Relaxed crystal structures

Al3VO6 (R3), relaxed in r2SCAN+U:
{"group": "R3", "cell": {"a": 4.848, "c": 13.168}, "sites": [["V", "3a", 0, 0, 0.351], ["Al", "3a", 0, 0, 0.1449], ["Al", "3a", 0, 0, 0.6444], ["Al", "3a", 0, 0, 0.8477], ["O", "9b", 0.3106, -0.0044, 0.2441], ["O", "9b", 0.6922, -0.0209, 0.7476]]}

Mg3V2O8 (P4332), relaxed in r2SCAN+U:
{"group": "P4_332", "cell": {"a": 8.308}, "sites": [["Mg", "12d", 0.125, 0.3596, 0.8904], ["V", "8c", -0.0106, -0.0106, -0.0106], ["O", "8c", 0.3844, 0.3844, 0.3844], ["O", "24e", 0.1333, 0.1473, 0.3749]]}

Ni3V2O8 (P4332), relaxed in r2SCAN+U:
{"group": "P4_332", "cell": {"a": 8.234}, "sites": [["Ni", "12d", 0.125, 0.3657, 0.8843], ["V", "8c", -0.006, -0.006, -0.006], ["O", "8c", 0.3811, 0.3811, 0.3811], ["O", "24e", 0.1277, 0.1437, 0.3744]]}

Ni3V2O8 (R-3m), relaxed in r2SCAN+U:
{"group": "R-3m", "cell": {"a": 5.88, "c": 13.893}, "sites": [["Ni", "9d", 0.5, 0, 0.5], ["V", "6c", 0, 0, 0.3772], ["O", "6c", 0, 0, 0.2469], ["O", "18h", 0.8429, 0.1571, 0.419]]}

Zn2V3O8 (R-3m), relaxed in r2SCAN+U:
{"group": "R-3m", "cell": {"a": 5.85, "c": 14.279}, "sites": [["Zn", "6c", 0, 0, 0.381], ["V", "9d", 0.5, 0, 0.5], ["O", "6c", 0, 0, 0.2434], ["O", "18h", 0.1561, 0.8439, 0.0988]]}

Co3V2O8 (R-3m), relaxed in r2SCAN+U:
{"group": "R-3m", "cell": {"a": 5.97, "c": 13.938}, "sites": [["Co", "9d", 0.5, 0, 0.5], ["V", "6c", 0, 0, 0.3773], ["O", "6c", 0, 0, 0.2476], ["O", "18h", 0.8452, 0.1548, 0.419]]}

Ni3V2O8 (Cmce), relaxed in r2SCAN+U:
{"group": "Cmce", "cell": {"a": 5.919, "b": 11.402, "c": 8.238}, "sites": [["Ni", "4a", 0, 0, 0], ["Ni", "8e", 0.25, 0.1305, 0.25], ["V", "8f", 0, 0.124, 0.6188], ["O", "8f", 0, 0.0004, 0.7541], ["O", "8f", 0, 0.2489, 0.2298], ["O", "16g", 0.2338, 0.1187, 0.4992]]}

Ni3V2O8 (P21/c), relaxed in r2SCAN+U:
{"group": "P2_1/c", "cell": {"a": 5.903, "b": 4.839, "c": 10.334, "beta": 88.69}, "sites": [["Ni", "2a", 0, 0, 0], ["Ni", "4e", 0.254, 0.9915, 0.2671], ["V", "4e", 0.249, 0.4226, 0.0925], ["O", "4e", 0.2317, 0.7738, 0.0975], ["O", "4e", 0.2415, 0.2006, 0.4374], ["O", "4e", 0.0131, 0.2522, 0.165], ["O", "4e", 0.4707, 0.2892, 0.1741]]}

Ni3V2O8 (Pmna), relaxed in r2SCAN+U:
{"group": "Pmna", "cell": {"a": 5.888, "b": 5.748, "c": 8.21}, "sites": [["Ni", "2d", 0, 0.5, 0], ["Ni", "4g", 0.25, 0.2308, 0.25], ["V", "4h", 0, 0.2597, 0.6222], ["O", "4h", 0, 0.0078, 0.7348], ["O", "4h", 0, 0.509, 0.7536], ["O", "8i", 0.235, 0.2639, 0.5016]]}
